Relaxed structures from a DFT study of these cases:
- bulk polar (Pca21) HfO2; stress-free
- bulk bcc Mo; stress-free
- a shorted capacitor of polar (Pca21) HfO2 (001) between Mo(110) electrodes; 4 cation planes thick, bcc Mo strained to fit the film, abrupt single-domain model

They can include metastable forms, forms that only their symmetry keeps from distorting, and reference structures, such as a clean host or a free molecule. Many lattices were held, and may come from another functional. Learned potentials proposed many of the starting structures, and made any amorphous part.

A periodic stack of film and electrode (24 Hf, 55 Mo and 48 O atoms), relaxed in r2SCAN+rVV10 with its third lattice vector free:
127
Lattice="5.2214 0 0 0 15.0354 0 -0.7243 1.2722 21.5593" pbc="T T T"
Hf 2.412 2.641 -0.001
Hf 2.561 7.538 0.027
Hf 5.078 9.981 0.074
O 0.774 6.616 0.546
O 3.356 10.957 0.648
O 3.358 0.947 0.657
O 0.76 1.571 0.727
O 3.425 5.955 0.775
O 0.806 11.593 0.779
O 1.432 8.954 1.117
O 3.993 3.516 1.222
O 1.386 4.028 1.235
O 4.032 8.576 1.227
O 3.986 13.549 1.16
O 1.388 14.047 1.172
Hf 0.212 2.592 2.514
Hf 2.838 4.91 2.548
Hf 0.204 7.548 2.458
Hf 2.784 9.953 2.468
Hf 0.192 12.64 2.48
Hf 2.8 14.992 2.462
O 4.595 0.85 3.109
O 1.994 1.677 3.145
O 4.63 5.832 3.127
O 1.997 6.677 3.063
O 4.548 10.908 3.109
O 1.943 11.664 3.15
O 3.854 8.556 3.718
O 1.236 8.99 3.685
O 3.865 13.573 3.731
O 1.266 14.013 3.714
O 3.913 3.518 3.783
O 1.297 3.995 3.815
Hf 2.456 2.619 5.039
Hf -0.152 4.924 5.05
Hf 2.419 7.642 4.969
Hf 5.029 9.941 4.964
Hf 2.439 12.589 4.972
Hf -0.165 14.926 4.967
O 3.234 5.852 5.444
O 3.295 0.844 5.539
O 0.663 1.667 5.535
O 0.643 6.715 5.458
O 3.24 10.844 5.561
O 0.64 11.666 5.593
O 1.368 13.912 6.248
O 3.935 3.604 6.313
O 3.957 8.532 6.277
O 1.293 9.05 6.27
O 3.94 13.597 6.319
O 1.342 3.928 6.448
Hf 2.802 5.088 7.428
Hf 0.199 7.61 7.445
Hf 0.062 2.481 7.465
Hf 2.819 9.816 7.507
Hf 0.151 12.634 7.483
Hf 2.73 14.955 7.459
O 4.755 5.735 7.725
O 2.131 6.965 7.712
O 0.868 0.685 7.901
O 3.426 1.738 7.946
O 4.196 11.14 7.973
O 1.561 11.299 8.3
Mo 2.196 7.245 9.844
Mo -0.298 5.67 9.866
Mo 0.789 15.307 9.921
Mo 3.265 1.722 10.008
Mo 1.571 9.887 10.035
Mo 1.432 12.645 10.025
Mo 4.479 8.536 10.064
Mo 4.12 11.269 10.09
Mo 3.736 13.984 10.088
Mo 0.322 3.093 10.233
Mo 2.682 4.414 10.194
Mo 0.763 7.822 12.149
Mo 4.59 0.987 12.222
Mo 1.739 2.327 12.239
Mo 4.098 3.756 12.247
Mo 1.24 5.175 12.206
Mo 3.616 6.498 12.17
Mo 3.113 9.209 12.185
Mo 0.292 10.592 12.205
Mo 2.674 11.944 12.208
Mo -0.137 13.325 12.215
Mo 2.217 14.686 12.208
Mo 3.173 1.68 14.409
Mo 0.315 3.054 14.396
Mo 2.668 4.444 14.373
Mo -0.183 5.82 14.374
Mo 2.191 7.187 14.382
Mo 4.562 8.525 14.382
Mo 1.727 9.883 14.378
Mo 4.112 11.262 14.401
Mo 1.264 12.63 14.414
Mo 3.634 13.982 14.41
Mo 0.789 15.344 14.405
Mo 1.27 5.11 16.549
Mo 4.558 1.003 16.633
Mo 1.715 2.368 16.557
Mo 4.131 3.751 16.565
Mo 3.604 6.489 16.577
Mo 0.769 7.867 16.599
Mo 3.143 9.168 16.616
Mo 0.279 10.543 16.573
Mo 2.65 11.917 16.6
Mo -0.166 13.346 16.642
Mo 2.202 14.686 16.626
Mo 2.651 4.326 18.613
Mo -0.08 5.854 18.619
Mo 3.123 1.787 18.703
Mo 4.152 11.24 18.696
Mo 1.354 12.556 18.654
Mo 0.221 3.047 18.821
Mo 1.693 9.759 18.799
Mo 0.793 15.517 18.808
Mo 2.234 7.051 18.853
Mo 4.441 8.359 18.853
Mo 3.598 13.874 18.88
O 0.581 11.183 20.062
O 3.357 9.949 20.216
O 2.618 15.394 20.195
O 0.011 4.644 20.337
O 2.568 5.463 20.374
O -0.091 14.569 20.403
Hf 4.309 6.156 21.517
Hf 1.697 13.907 21.521
Hf 4.315 16.247 21.534
